Relaxed structures: Pmmn Cu3Sn(001) on I-42d CuInS2(101)

3 cells of Cu3Sn(001) on 2 of CuInS2(101), with [010] along [010]; the film is strained by +0.7% and −3.6% in the plane and +1.9% along its normal. The learned potential PET-MAD placed the film on the substrate, for up to three pairs of terminations. DFT then relaxed up to 6 Å on each side of the interface, with the rest of the substrate held and the rest of the film rigid, and the same atoms of each slab alone.

The interface (74 Cu, 20 In, 40 S and 18 Sn atoms), relaxed in r2SCAN+rVV10:
152
Lattice="5.4971 0 0 0 12.3887 0 0 0 51.84" pbc="T T F"
S 1.465 2.058 6.747
S 4.213 8.253 6.747
Cu 5.491 0.662 7.383
Cu 2.743 6.857 7.383
Cu 0.31 3.42 8.035
Cu 3.058 9.614 8.035
S 1.242 5.568 8.214
S 3.99 11.762 8.214
In 2.645 1.441 8.795
In 5.393 7.635 8.795
S 4.224 3.237 9.578
S 1.476 9.432 9.578
In 2.75 5.154 10.163
In 0.001 11.348 10.163
S 1.394 0.859 10.902
S 4.143 7.053 10.902
Cu 0.013 2.629 11.385
Cu 2.761 8.823 11.385
S 1.215 4.486 11.996
S 3.963 10.68 11.996
Cu 2.748 0.145 12.612
Cu 0 6.339 12.612
S 4.123 1.927 13.085
S 1.374 8.122 13.085
In 2.748 3.852 13.844
In 0 10.046 13.844
S 4.282 5.705 14.46
S 1.534 11.899 14.46
In 0 1.364 15.075
In 2.748 7.559 15.075
S 1.374 3.289 15.834
S 4.123 9.483 15.834
Cu 0 5.071 16.307
Cu 2.748 11.266 16.307
S 3.963 0.73 16.923
S 1.215 6.925 16.923
Cu 2.748 2.584 17.538
Cu 0 8.778 17.538
S 4.123 4.367 18.011
S 1.374 10.561 18.011
In 0 0.097 18.77
In 2.748 6.291 18.77
S 1.534 1.95 19.386
S 4.282 8.144 19.386
In 0 3.803 20.002
In 2.748 9.998 20.002
S 1.374 5.728 20.76
S 4.123 11.922 20.76
Cu 2.748 1.316 21.233
Cu 0 7.51 21.233
S 3.963 3.17 21.849
S 1.215 9.364 21.849
Cu 2.748 5.023 22.465
Cu 0 11.217 22.465
S 1.374 0.611 22.938
S 4.123 6.806 22.938
In 0 2.536 23.696
In 2.748 8.73 23.696
S 1.534 4.389 24.312
S 4.282 10.584 24.312
In 2.748 0.048 24.928
In 0 6.243 24.928
S 4.127 1.951 25.71
S 1.382 8.16 25.669
Cu 0.086 9.988 26.095
Cu 2.698 3.702 26.216
S 3.957 5.582 26.703
S 1.232 11.814 26.831
Cu 2.767 7.434 27.364
Cu 5.423 1.238 27.475
S 4.112 9.279 27.693
S 1.398 2.916 27.956
In 0.15 4.973 28.437
In 2.817 11.157 28.649
S 1.571 6.833 29.195
S 4.186 0.704 29.353
In 5.453 8.624 29.648
S 3.755 4.466 29.953
In 2.261 2.338 30.349
S 1.627 10.406 30.737
Sn 4.539 0.216 31.999
Cu 1.775 0.132 32.222
Sn 4.611 4.382 32.234
Sn 4.451 8.274 32.162
Cu 1.776 8.455 32.407
Cu 1.791 4.303 32.49
Cu 0.488 2.212 32.856
Cu 3.154 2.23 32.962
Cu 0.315 10.5 32.996
Cu 3.209 10.515 32.954
Cu 3.069 6.35 33.149
Cu 0.501 6.38 33.128
Cu 0.414 0.182 34.441
Cu 3.167 0.17 34.442
Cu 3.212 4.288 34.545
Cu 0.352 8.453 34.499
Cu 3.179 8.46 34.535
Cu 0.426 4.288 34.625
Cu 4.564 2.202 35.122
Cu 4.522 10.533 35.187
Cu 4.54 6.377 35.278
Sn 1.807 2.212 35.399
Sn 1.775 10.513 35.389
Sn 1.789 6.388 35.503
Sn 4.535 0.18 36.935
Sn 4.524 4.278 36.964
Sn 4.538 8.46 36.951
Cu 1.788 0.171 37.209
Cu 1.783 4.285 37.21
Cu 1.788 8.461 37.228
Cu 0.439 2.24 37.883
Cu 3.132 2.242 37.883
Cu 0.439 6.37 37.883
Cu 3.132 6.371 37.883
Cu 0.439 10.499 37.883
Cu 3.132 10.501 37.883
Cu 0.384 0.177 39.378
Cu 3.189 0.175 39.378
Cu 0.384 4.306 39.378
Cu 3.189 4.304 39.378
Cu 0.384 8.436 39.378
Cu 3.189 8.434 39.378
Cu 4.534 2.24 40.071
Cu 4.534 6.37 40.071
Cu 4.534 10.499 40.071
Sn 1.786 2.241 40.296
Sn 1.786 6.371 40.296
Sn 1.786 10.5 40.296
Sn 4.534 0.175 41.784
Sn 4.534 4.305 41.784
Sn 4.534 8.434 41.784
Cu 1.784 0.175 42.076
Cu 1.784 4.304 42.076
Cu 1.784 8.434 42.076
Cu 0.468 2.239 42.701
Cu 3.101 2.24 42.703
Cu 0.468 6.369 42.701
Cu 3.101 6.37 42.703
Cu 0.468 10.498 42.701
Cu 3.101 10.499 42.703
Cu 0.375 0.174 44.211
Cu 3.195 0.174 44.213
Cu 0.375 4.303 44.211
Cu 3.195 4.304 44.213
Cu 0.375 8.433 44.211
Cu 3.195 8.434 44.213
Cu 4.535 2.238 44.759
Cu 4.535 6.367 44.759
Cu 4.535 10.497 44.759
Sn 1.783 2.242 45.188
Sn 1.783 6.371 45.188
Sn 1.783 10.501 45.188

The strained slab of Pmmn Cu3Sn(001) alone (54 Cu and 18 Sn atoms), relaxed in r2SCAN+rVV10:
72
Lattice="5.4971 0 0 0 12.3887 0 0 0 26.88" pbc="T T F"
Sn 4.538 0.164 6.771
Sn 4.538 4.294 6.771
Sn 4.538 8.423 6.771
Cu 1.79 0.164 7.249
Cu 1.79 4.294 7.249
Cu 1.79 8.424 7.249
Cu 0.429 2.229 7.814
Cu 3.15 2.229 7.815
Cu 0.429 6.359 7.814
Cu 3.15 6.359 7.815
Cu 0.429 10.488 7.814
Cu 3.15 10.488 7.815
Cu 0.35 0.164 9.282
Cu 3.23 0.165 9.283
Cu 0.35 4.294 9.282
Cu 3.23 4.294 9.283
Cu 0.35 8.424 9.282
Cu 3.23 8.424 9.283
Cu 4.539 2.229 9.954
Cu 4.539 6.359 9.954
Cu 4.539 10.489 9.954
Sn 1.79 2.229 10.235
Sn 1.79 6.359 10.235
Sn 1.79 10.489 10.235
Sn 4.539 0.165 11.74
Sn 4.539 4.295 11.74
Sn 4.539 8.424 11.74
Cu 1.791 0.165 12.015
Cu 1.791 4.294 12.015
Cu 1.791 8.424 12.015
Cu 0.444 2.229 12.681
Cu 3.137 2.23 12.681
Cu 0.444 6.359 12.681
Cu 3.137 6.36 12.681
Cu 0.444 10.488 12.681
Cu 3.137 10.489 12.681
Cu 0.389 0.166 14.176
Cu 3.194 0.164 14.177
Cu 0.389 4.295 14.176
Cu 3.194 4.293 14.177
Cu 0.389 8.425 14.176
Cu 3.194 8.423 14.177
Cu 4.539 2.229 14.869
Cu 4.539 6.359 14.869
Cu 4.539 10.488 14.869
Sn 1.79 2.23 15.094
Sn 1.79 6.359 15.094
Sn 1.79 10.489 15.094
Sn 4.539 0.164 16.582
Sn 4.539 4.293 16.582
Sn 4.539 8.423 16.582
Cu 1.789 0.164 16.874
Cu 1.789 4.293 16.874
Cu 1.789 8.423 16.874
Cu 0.473 2.228 17.499
Cu 3.106 2.229 17.502
Cu 0.473 6.357 17.499
Cu 3.106 6.358 17.502
Cu 0.473 10.487 17.499
Cu 3.106 10.488 17.502
Cu 0.38 0.163 19.009
Cu 3.2 0.163 19.011
Cu 0.38 4.292 19.009
Cu 3.2 4.293 19.011
Cu 0.38 8.422 19.009
Cu 3.2 8.422 19.011
Cu 4.54 2.226 19.558
Cu 4.54 6.356 19.558
Cu 4.54 10.486 19.558
Sn 1.788 2.231 19.986
Sn 1.788 6.36 19.986
Sn 1.788 10.49 19.986

The interface (74 Cu, 20 In, 40 S and 18 Sn atoms), relaxed in r2SCAN+rVV10:
152
Lattice="5.4971 0 0 0 12.3887 0 0 0 51.84" pbc="T T F"
S 1.353 5.666 6.729
S 4.101 11.86 6.729
S 4.359 3.288 7.93
S 1.611 9.483 7.93
In 3.139 1.217 8.014
In 0.39 7.411 8.014
In 2.766 5.019 8.594
In 0.017 11.214 8.594
S 1.266 0.827 9.512
S 4.014 7.021 9.512
Cu 5.394 2.672 9.87
Cu 2.646 8.867 9.87
S 1.237 4.461 10.514
S 3.985 10.655 10.514
Cu 2.767 0.115 11.116
Cu 0.018 6.309 11.116
S 4.109 1.922 11.625
S 1.361 8.117 11.625
In 2.748 3.852 12.373
In 0 10.046 12.373
S 4.282 5.705 12.989
S 1.534 11.899 12.989
In 0 1.364 13.605
In 2.748 7.559 13.605
S 1.374 3.289 14.364
S 4.123 9.483 14.364
Cu 0 5.071 14.836
Cu 2.748 11.266 14.836
S 3.963 0.73 15.452
S 1.215 6.925 15.452
Cu 2.748 2.584 16.068
Cu 0 8.778 16.068
S 4.123 4.367 16.541
S 1.374 10.561 16.541
In 0 0.097 17.3
In 2.748 6.291 17.3
S 1.534 1.95 17.915
S 4.282 8.144 17.915
In 0 3.803 18.531
In 2.748 9.998 18.531
S 1.374 5.728 19.29
S 4.123 11.922 19.29
Cu 2.748 1.316 19.763
Cu 0 7.51 19.763
S 3.963 3.17 20.379
S 1.215 9.364 20.379
Cu 2.748 5.023 20.994
Cu 0 11.217 20.994
S 1.374 0.611 21.467
S 4.123 6.806 21.467
In 0 2.536 22.226
In 2.748 8.73 22.226
S 1.534 4.389 22.842
S 4.282 10.584 22.842
In 2.748 0.048 23.457
In 0 6.243 23.457
S 4.123 1.972 24.216
S 1.374 8.167 24.216
Cu 2.748 3.755 24.689
Cu 0 9.95 24.689
S 3.963 5.609 25.305
S 1.215 11.803 25.305
Cu 0.04 1.294 25.888
Cu 2.707 7.436 25.978
S 1.332 3.108 26.369
S 4.188 9.182 26.389
In 2.784 11.077 27.052
In 5.485 5.038 27.196
S 4.106 0.699 27.586
S 1.608 6.773 27.885
In 2.667 2.57 28.393
In 0.098 8.626 28.409
Cu 0.104 0.006 29.002
S 1.423 10.665 29.078
S 4.032 4.495 29.199
S 0.929 1.814 29.98
S 3.972 8.342 30.192
Cu 3.108 6.274 30.382
Cu 3.008 10.468 30.696
Cu 4.826 3.179 30.902
Sn 1.485 5.035 31.992
Sn 1.678 0.843 32.196
Sn 1.495 9.146 32.343
Cu 4.345 9.147 32.337
Cu 4.362 0.956 32.39
Cu 4.297 5.041 32.422
Cu 3.053 2.986 32.964
Cu 2.951 7.061 33.002
Cu 3.083 11.229 33.041
Cu 0.105 11.269 33.039
Cu 0.194 2.973 33.121
Cu 0.097 7.068 33.099
Cu 0.251 0.914 34.548
Cu 0.271 5.049 34.531
Cu 2.843 5.03 34.474
Cu 2.97 0.93 34.604
Cu 0.124 9.184 34.6
Cu 2.98 9.16 34.556
Cu 1.61 2.97 35.167
Cu 1.566 7.132 35.174
Cu 1.594 11.218 35.162
Sn 4.335 3.019 35.493
Sn 4.291 7.058 35.499
Sn 4.33 11.272 35.517
Sn 1.563 0.916 36.982
Sn 1.577 5.053 36.975
Sn 1.571 9.171 36.99
Cu 4.319 9.174 37.228
Cu 4.314 0.932 37.298
Cu 4.324 5.048 37.318
Cu 0.168 2.986 37.94
Cu 2.972 2.984 37.94
Cu 0.168 7.115 37.94
Cu 2.972 7.114 37.94
Cu 0.168 11.245 37.94
Cu 2.972 11.243 37.94
Cu 0.225 0.919 39.435
Cu 2.917 0.921 39.435
Cu 0.225 5.048 39.435
Cu 2.917 5.05 39.435
Cu 0.225 9.178 39.435
Cu 2.917 9.18 39.435
Cu 1.57 2.984 40.128
Cu 1.57 7.114 40.128
Cu 1.57 11.243 40.128
Sn 4.319 2.985 40.353
Sn 4.319 7.114 40.353
Sn 4.319 11.244 40.353
Sn 1.57 0.919 41.841
Sn 1.57 5.048 41.841
Sn 1.57 9.178 41.841
Cu 4.317 0.919 42.133
Cu 4.317 5.048 42.133
Cu 4.317 9.178 42.133
Cu 0.137 2.984 42.761
Cu 3.001 2.983 42.758
Cu 0.137 7.113 42.761
Cu 3.001 7.112 42.758
Cu 0.137 11.243 42.761
Cu 3.001 11.242 42.758
Cu 0.231 0.918 44.27
Cu 2.908 0.918 44.268
Cu 0.231 5.048 44.27
Cu 2.908 5.047 44.268
Cu 0.231 9.177 44.27
Cu 2.908 9.177 44.268
Cu 1.571 2.982 44.817
Cu 1.571 7.111 44.817
Cu 1.571 11.241 44.817
Sn 4.316 2.986 45.245
Sn 4.316 7.115 45.245
Sn 4.316 11.245 45.245
